Relaxed point defects in Sc6Sb5Te (C2/m)

Each is one defect in a periodic cell, named by the atoms that it adds and removes. Nearby atoms may have rearranged, and its site needn't be the most stable one. Unless it was free, the lattice is the bulk crystal's, which may come from another functional.

One interstitial Be atom (BeSb30Sc36Te6), relaxed in r2SCAN+rVV10 with the lattice free:
73
Lattice="-0.0015 -12.4376 -0.0009 8.376 -18.655 6.7686 3.5923 -18.6546 20.3116" pbc="T T T"
Sb 0.009 -8.269 0.006
Sc 1.194 -14.557 1.638
Sc 1.208 -10.33 1.658
Sc 1.258 -6.211 1.652
Te 2.446 -12.448 3.346
Sb 2.455 -8.288 3.341
Sb 2.402 -16.578 3.373
Sc 3.575 -18.641 5.073
Sc 3.637 -14.563 5.088
Sc 3.638 -10.327 5.071
Sb 4.784 -20.701 6.741
Sb 4.782 -12.441 6.739
Sb 1.232 -18.629 6.776
Sb 4.795 -16.612 6.786
Sb 1.23 -14.515 6.776
Sc 5.964 -26.965 8.425
Sc 5.95 -22.773 8.387
Sc 2.376 -20.765 8.425
Sc 6.029 -18.677 8.437
Sc 2.435 -12.43 8.427
Sc 2.387 -16.552 8.454
Te 7.181 -24.84 10.108
Sb 3.594 -22.799 10.13
Sb 7.18 -20.779 10.106
Te 3.59 -18.689 10.132
Sb 3.584 -14.48 10.126
Sb 7.193 -29.015 10.182
Sc 8.436 -31.26 11.768
Sc 8.505 -26.82 11.777
Sc 4.769 -24.869 11.835
Sc 4.834 -20.781 11.843
Sc 4.638 -16.546 11.791
Sc 8.417 -22.771 11.855
Be 7.203 -29.02 12.687
Sb 6.025 -31.059 13.507
Sb 9.536 -29.041 13.497
Sb 6.025 -26.967 13.507
Sb 2.436 -24.885 13.526
Sb 6.008 -22.834 13.528
Sb 2.44 -20.693 13.523
Sc 7.186 -33.207 15.2
Sc 3.584 -26.991 15.21
Sc 7.249 -24.878 15.212
Sc 3.595 -22.764 15.196
Sc 3.651 -18.649 15.219
Sc 7.166 -28.984 15.398
Sb 8.386 -35.235 16.918
Te 8.403 -31.114 16.942
Sb 8.408 -26.93 16.948
Te 4.81 -24.881 16.911
Sb 4.811 -20.729 16.911
Sb 4.765 -29.014 16.959
Sc 9.545 -37.296 18.63
Sc 9.601 -33.21 18.636
Sc 5.957 -31.096 18.641
Sc 9.623 -28.985 18.65
Sc 6.017 -22.767 18.633
Sc 6.02 -26.98 18.655
Sb 7.2 -37.308 20.301
Sb 10.759 -35.263 20.333
Sb 7.2 -33.143 20.303
Sb 3.602 -31.091 20.316
Sb 7.206 -29.048 20.304
Sb 3.602 -22.83 20.292
Sc 8.405 -39.419 21.948
Sc 8.356 -35.204 21.979
Sc 8.464 -31.095 21.966
Sb 9.603 -41.451 23.681
Te 9.597 -37.308 23.687
Sb 9.595 -33.176 23.688
Sc 10.748 -43.536 25.394
Sc 10.812 -39.414 25.405
Sc 10.787 -35.203 25.435
